Relaxed surfaces of MgCuSn (F-43m)

Miller indices refer to the conventional cell with roughly a = 6.2 Å. A slab's termination, or an adsorbate's site, needn't be the most stable one. Unless it was free, the lattice is the bulk crystal's, which may come from another functional.

A (111) slab (4 Cu, 4 Mg and 4 Sn atoms), relaxed in r2SCAN with the first 6 atoms held:
12
Lattice="4.3687 0 0 -2.1844 3.7834 0 0 0 26.8046" pbc="T T F"
Mg 2.184 1.261 10.727
Cu 0 0 11.619
Sn 0 2.522 12.511
Mg 0 0 14.294
Cu 0 2.522 15.186
Sn 2.184 1.261 16.078
Mg 0 2.522 7.409
Cu 2.184 1.261 8.127
Sn 0 0 8.816
Mg 0 2.522 17.838
Cu 2.184 1.261 18.786
Sn 0 0 19.443

A (110) slab (7 Cu, 7 Mg and 7 Sn atoms), relaxed in r2SCAN:
21
Lattice="4.3687 0 0 0 6.1783 0 0 0 27.4261" pbc="T T F"
Sn 0 0.019 7.124
Mg 0 3.082 7.201
Cu 2.184 1.431 7.253
Sn 2.184 3.095 9.314
Cu 0 4.658 9.331
Mg 2.184 6.161 9.398
Cu 2.184 1.567 11.528
Mg 0 3.107 11.519
Sn 0 0.031 11.55
Mg 2.184 0.014 13.713
Sn 2.184 3.092 13.713
Cu 0 4.65 13.713
Sn 0 0.031 15.876
Cu 2.184 1.567 15.898
Mg 0 3.107 15.907
Mg 2.184 6.161 18.028
Sn 2.184 3.095 18.112
Cu 0 4.658 18.096
Cu 2.184 1.431 20.173
Mg 0 3.082 20.225
Sn 0 0.019 20.302

A (331) slab (10 Cu, 10 Mg and 10 Sn atoms), relaxed in r2SCAN with the first 12 atoms held:
30
Lattice="4.3687 0 0 2.1844 9.5214 0 0 0 27.7852" pbc="T T F"
Mg 4.369 4.009 11.412
Cu 2.184 2.506 11.767
Sn 4.369 1.002 12.121
Mg 2.184 7.517 12.83
Cu 4.369 6.013 13.184
Sn 2.184 4.51 13.538
Mg 2.184 1.503 14.247
Cu 0 0 14.601
Sn 4.369 8.018 14.956
Mg 4.369 5.011 15.664
Cu 2.184 3.508 16.019
Sn 4.369 2.004 16.373
Mg 4.366 2.729 7.471
Cu 2.181 1.276 7.635
Sn 2.181 9.361 7.796
Mg 2.181 6.536 8.586
Cu 4.366 4.981 8.994
Sn 2.182 3.561 9.149
Mg 2.182 0.462 10.051
Cu 2.183 8.511 10.358
Sn 4.366 7.001 10.684
Mg 2.186 8.542 17.093
Cu 4.37 7.028 17.417
Sn 2.188 5.504 17.8
Mg 2.186 2.394 18.455
Cu 4.371 0.949 18.958
Sn 4.373 9 19.217
Mg 4.372 6.041 19.852
Cu 2.187 4.394 20.166
Sn 4.371 3.102 20.497

A (100) slab (10 Cu, 10 Mg and 10 Sn atoms), relaxed in r2SCAN:
30
Lattice="6.1783 0 0 0 6.1783 0 0 0 29.7657" pbc="T T F"
Cu 1.545 4.634 7.46
Sn 6.174 0.004 8.675
Sn 3.093 3.086 8.675
Mg 3.192 0.101 8.754
Mg 6.076 2.988 8.754
Cu 1.545 1.545 10.236
Cu 4.634 4.634 10.238
Sn 0.008 3.093 11.796
Mg 3.086 3.091 11.759
Mg 0.003 6.176 11.759
Sn 3.082 6.174 11.796
Cu 4.634 1.545 13.33
Cu 1.545 4.634 13.332
Mg 3.088 0 14.883
Sn 6.174 0 14.883
Mg 0.001 3.089 14.883
Sn 3.093 3.089 14.883
Cu 1.545 1.545 16.433
Cu 4.634 4.634 16.435
Mg 0.003 0.002 18.007
Sn 3.082 0.004 17.969
Sn 0.008 3.085 17.969
Mg 3.086 3.087 18.007
Cu 4.634 1.545 19.528
Cu 1.545 4.634 19.53
Mg 6.076 3.191 21.011
Mg 3.192 6.077 21.011
Sn 3.093 3.093 21.09
Sn 6.174 6.175 21.09
Cu 1.545 1.545 22.306
